Relaxed structures: Fm-3m LiF(100) on F-43m AlAs(100)

4 cells of LiF(100) on 2 of AlAs(100), with [01-1] along [001]; the film is strained by +1.0% and +1.0% in the plane and −0.4% along its normal. The learned potential PET-MAD placed the film on the substrate, for up to three pairs of terminations. DFT then relaxed up to 6 Å on each side of the interface, with the rest of the substrate held and the rest of the film rigid, and the same atoms of each slab alone.

The interface (14 Al, 14 As, 36 F and 36 Li atoms), relaxed in r2SCAN+rVV10:
100
Lattice="4.0073 4.0073 0 -4.0073 4.0073 0 0 0 50.4" pbc="T T F"
As -2.002 3.728 7.24
As 2.004 4.293 7.242
Al 2.007 2.007 7.419
Al -4.006 4.005 8.712
Al 0 4.005 8.712
As 0.015 2 10.162
As -0.015 6.009 10.162
Al -2.004 2.004 11.575
Al 2.004 2.004 11.575
As -2.004 4.007 12.991
As 2.004 4.007 12.991
Al 0 0 14.408
Al 0 4.007 14.408
As 0 2.004 15.825
As 0 6.011 15.825
Al -2.004 2.004 17.242
Al 2.004 2.004 17.242
As -2.004 4.007 18.659
As 2.004 4.007 18.659
Al 0 4.006 20.072
Al 4.007 4.006 20.081
As -0.001 2.009 21.493
As -0.001 6.002 21.492
Al -2.004 6.01 22.922
Al 2.002 6.008 22.922
As -2.261 4.005 24.38
As 2.259 4.005 24.382
Al -0.001 4.002 24.942
F -0.002 3.996 26.803
Li -2.135 3.99 27.155
Li 2.127 3.992 27.156
Li -0.004 1.868 27.363
F -2.008 5.996 27.366
F 2.001 5.997 27.366
Li -0.006 6.111 27.368
F -0.004 7.998 27.447
F -0.004 2.025 29.311
F -1.97 3.992 29.315
F 1.962 3.992 29.314
Li -2.009 5.995 29.283
F -0.004 5.957 29.312
Li 2.001 5.994 29.282
Li -0.004 7.998 29.34
Li -0.005 3.991 29.427
Li -0.005 1.985 31.308
Li -2.011 3.99 31.3
F -0.005 3.991 31.328
Li 2.001 3.991 31.3
F -2.008 5.995 31.303
Li -0.005 5.994 31.308
F 2 5.995 31.303
F -0.004 7.998 31.294
F -0.005 1.987 33.285
F -2.009 3.991 33.285
Li -0.005 3.991 33.285
F 1.999 3.991 33.285
Li -2.009 5.995 33.285
F -0.005 5.995 33.285
Li 1.999 5.995 33.285
Li -0.005 7.998 33.285
Li -0.005 1.987 35.26
Li -2.009 3.991 35.26
F -0.005 3.991 35.26
Li 1.999 3.991 35.26
F -2.009 5.995 35.26
Li -0.005 5.995 35.26
F 1.999 5.995 35.26
F -0.005 7.998 35.26
F -0.005 1.987 37.234
F -2.009 3.991 37.234
Li -0.005 3.991 37.234
F 1.999 3.991 37.234
Li -2.009 5.995 37.234
F -0.005 5.995 37.234
Li 1.999 5.995 37.234
Li -0.005 7.998 37.234
Li -0.005 1.987 39.208
Li -2.009 3.991 39.208
F -0.005 3.991 39.208
Li 1.999 3.991 39.208
F -2.009 5.995 39.208
Li -0.005 5.995 39.208
F 1.999 5.995 39.208
F -0.005 7.998 39.208
F -0.004 1.987 41.185
F -2.007 3.991 41.185
Li 0.001 3.992 41.196
F 2 3.991 41.185
Li -2.003 5.996 41.196
F -0.004 5.994 41.185
Li 2.005 5.996 41.196
Li 0.001 8 41.196
Li -0.002 1.986 43.119
Li -2.006 3.989 43.119
Li 2.002 3.989 43.119
Li -0.002 5.993 43.119
F -0.002 3.991 43.199
F -2.006 5.995 43.199
F 2.002 5.995 43.199
F -0.002 7.999 43.199

The strained slab of Fm-3m LiF(100) alone (36 F and 36 Li atoms), relaxed in r2SCAN+rVV10:
72
Lattice="4.0073 4.0073 0 -4.0073 4.0073 0 0 0 30.24" pbc="T T F"
F -0.004 3.988 7.194
F -2.008 5.992 7.194
F 2 5.991 7.194
F -0.004 7.995 7.194
Li -0.003 1.983 7.253
Li -2.007 3.985 7.254
Li 1.999 3.987 7.254
Li -0.004 5.991 7.252
F -0.005 1.984 9.194
F -2.008 3.988 9.194
Li -0.004 3.987 9.183
F 1.999 3.988 9.194
Li -2.009 5.989 9.182
F -0.004 5.992 9.194
Li 1.999 5.991 9.182
Li -0.007 7.994 9.181
Li -0.006 1.984 11.17
Li -2.01 3.987 11.17
F -0.005 3.989 11.169
Li 1.998 3.987 11.17
F -2.009 5.992 11.169
Li -0.006 5.992 11.169
F 1.999 5.993 11.169
F -0.005 7.996 11.169
F -0.006 1.986 13.148
F -2.01 3.989 13.148
Li -0.006 3.989 13.148
F 1.997 3.989 13.148
Li -2.01 5.993 13.148
F -0.006 5.993 13.148
Li 1.997 5.993 13.148
Li -0.006 7.997 13.148
Li -0.006 1.986 15.122
Li -2.01 3.989 15.122
F -0.006 3.989 15.122
Li 1.997 3.989 15.122
F -2.01 5.993 15.122
Li -0.006 5.993 15.122
F 1.997 5.993 15.122
F -0.006 7.997 15.122
F -0.006 1.986 17.096
F -2.01 3.989 17.096
Li -0.006 3.989 17.096
F 1.997 3.989 17.096
Li -2.01 5.993 17.096
F -0.006 5.993 17.096
Li 1.997 5.993 17.096
Li -0.006 7.997 17.096
Li -0.006 1.986 19.071
Li -2.01 3.989 19.071
F -0.006 3.989 19.071
Li 1.997 3.989 19.071
F -2.01 5.993 19.071
Li -0.006 5.993 19.071
F 1.997 5.993 19.071
F -0.006 7.997 19.071
F -0.005 1.985 21.047
F -2.009 3.989 21.047
F 1.999 3.989 21.047
F -0.005 5.993 21.047
Li -0.001 3.991 21.059
Li -2.004 5.995 21.059
Li 2.003 5.995 21.059
Li 0 7.998 21.059
Li -0.003 1.984 22.981
Li -2.007 3.988 22.981
Li 2 3.988 22.981
Li -0.003 5.991 22.981
F -0.003 3.99 23.062
F -2.007 5.993 23.062
F 2 5.993 23.062
F -0.004 7.997 23.062

The interface (14 Al, 14 As, 36 F and 36 Li atoms), relaxed in r2SCAN+rVV10:
100
Lattice="4.0073 4.0073 0 -4.0073 4.0073 0 0 0 53.76" pbc="T T F"
As -2.001 3.984 7.336
Al -3.483 4.006 9.128
Al -0.526 4.009 9.132
As 0.004 2.005 10.444
As 0 6.012 10.447
Al 2.004 2.027 11.875
Al 2.005 5.987 11.873
As -2.004 4.007 13.285
As 2.004 4.007 13.285
Al 0 0 14.702
Al 0 4.007 14.702
As 0 2.004 16.118
As 0 6.011 16.118
Al -2.004 2.004 17.535
Al 2.004 2.004 17.535
As -2.004 4.007 18.952
As 2.004 4.007 18.952
Al 0 0 20.369
Al 0 4.007 20.369
As 0.01 2.003 21.791
As -0.009 6.011 21.768
Al -1.98 6.006 23.212
Al 1.983 6.008 23.174
As -2.018 3.982 24.626
As 1.983 4.024 24.625
Al -0.017 0.511 25.943
Al -0.015 3.469 25.951
As 0.193 1.979 27.699
F 0.225 4.478 30.541
F 0.227 0.465 30.563
F -1.784 2.475 30.575
Li 0.223 2.482 30.637
F 2.234 2.475 30.566
Li -1.777 4.478 30.613
Li 2.23 4.479 30.609
Li 0.227 6.477 30.628
Li 0.225 0.467 32.552
Li -1.781 2.473 32.552
F 0.226 2.475 32.56
Li 2.229 2.473 32.551
F -1.777 4.478 32.558
Li 0.225 4.477 32.551
F 2.227 4.476 32.557
F 0.224 6.478 32.563
F 0.225 0.469 34.532
F -1.779 2.473 34.533
Li 0.225 2.472 34.538
F 2.228 2.473 34.533
Li -1.778 4.477 34.537
F 0.225 4.476 34.533
Li 2.227 4.477 34.537
Li 0.224 6.48 34.538
Li 0.225 0.469 36.511
Li -1.779 2.473 36.511
F 0.225 2.473 36.511
Li 2.228 2.473 36.511
F -1.779 4.477 36.511
Li 0.225 4.477 36.511
F 2.228 4.477 36.511
F 0.225 6.48 36.511
F 0.225 0.469 38.486
F -1.779 2.473 38.486
Li 0.225 2.473 38.486
F 2.228 2.473 38.486
Li -1.779 4.477 38.486
F 0.225 4.477 38.486
Li 2.228 4.477 38.486
Li 0.225 6.48 38.486
Li 0.225 0.469 40.46
Li -1.779 2.473 40.46
F 0.225 2.473 40.46
Li 2.228 2.473 40.46
F -1.779 4.477 40.46
Li 0.225 4.477 40.46
F 2.228 4.477 40.46
F 0.225 6.48 40.46
F 0.225 0.469 42.434
F -1.779 2.473 42.434
Li 0.225 2.473 42.434
F 2.228 2.473 42.434
Li -1.779 4.477 42.434
F 0.225 4.477 42.434
Li 2.228 4.477 42.434
Li 0.225 6.48 42.434
Li 0.23 0.471 44.422
Li -1.773 2.475 44.422
F 0.226 2.473 44.411
Li 2.234 2.475 44.422
F -1.778 4.476 44.411
Li 0.23 4.478 44.422
F 2.229 4.476 44.411
F 0.226 6.48 44.411
Li 0.227 2.471 46.345
Li -1.776 4.475 46.345
Li 2.231 4.475 46.345
Li 0.227 6.479 46.345
F 0.227 0.47 46.425
F -1.776 2.474 46.425
F 2.231 2.474 46.425
F 0.227 4.477 46.425
